Relaxed point defects in GaRhTi6 (P-6m2)

Each is one defect in a periodic cell, named by the atoms that it adds and removes. Nearby atoms may have rearranged, and its site needn't be the most stable one. Unless it was free, the lattice is the bulk crystal's, which may come from another functional.

One Ga vacancy (Ga5Rh6Ti36, net moment 0.4 μB), relaxed in r2SCAN:
47
Lattice="0 0 9.4598 -8.4458 -4.8762 0 8.4458 -4.8762 0" pbc="T T T"
Ti -2.839 -6.485 0
Ga 0 -6.502 0
Ti 2.839 -6.485 0
Ti -7.041 -4.092 0
Ti -1.434 -4.052 0
Ti 1.434 -4.052 0
Ti 7.041 -4.092 0
Ti -4.352 -3.989 0
Ti 4.352 -3.989 0
Ti 0 -1.775 0
Ga -2.815 -1.625 0
Ga 2.815 -1.625 0
Ti 0 -8.112 2.357
Rh -2.601 -8.003 2.403
Rh 2.601 -8.003 2.403
Ti -1.395 -5.696 2.357
Ti 1.395 -5.696 2.357
Ti -4.345 -5.589 2.367
Ti 4.345 -5.589 2.367
Rh 0 -3.498 2.403
Ti -2.962 -3.195 2.367
Ti 2.962 -3.195 2.367
Ti -1.382 -0.968 2.367
Ti 1.382 -0.968 2.367
Ti -2.881 -6.507 4.73
Ti 2.881 -6.507 4.73
Ti -7 -4.117 4.73
Ti 7 -4.117 4.73
Ti -4.323 -4.006 4.73
Ti -1.435 -4.004 4.73
Ti 1.435 -4.004 4.73
Ti 4.323 -4.006 4.73
Ti 0 -1.74 4.73
Ga -2.815 -1.625 4.73
Ga 2.815 -1.625 4.73
Ti 0 -8.112 7.103
Rh -2.601 -8.003 7.057
Rh 2.601 -8.003 7.057
Ti -1.395 -5.696 7.103
Ti 1.395 -5.696 7.103
Ti -4.345 -5.589 7.093
Ti 4.345 -5.589 7.093
Rh 0 -3.498 7.057
Ti -2.962 -3.195 7.093
Ti 2.962 -3.195 7.093
Ti -1.382 -0.968 7.093
Ti 1.382 -0.968 7.093
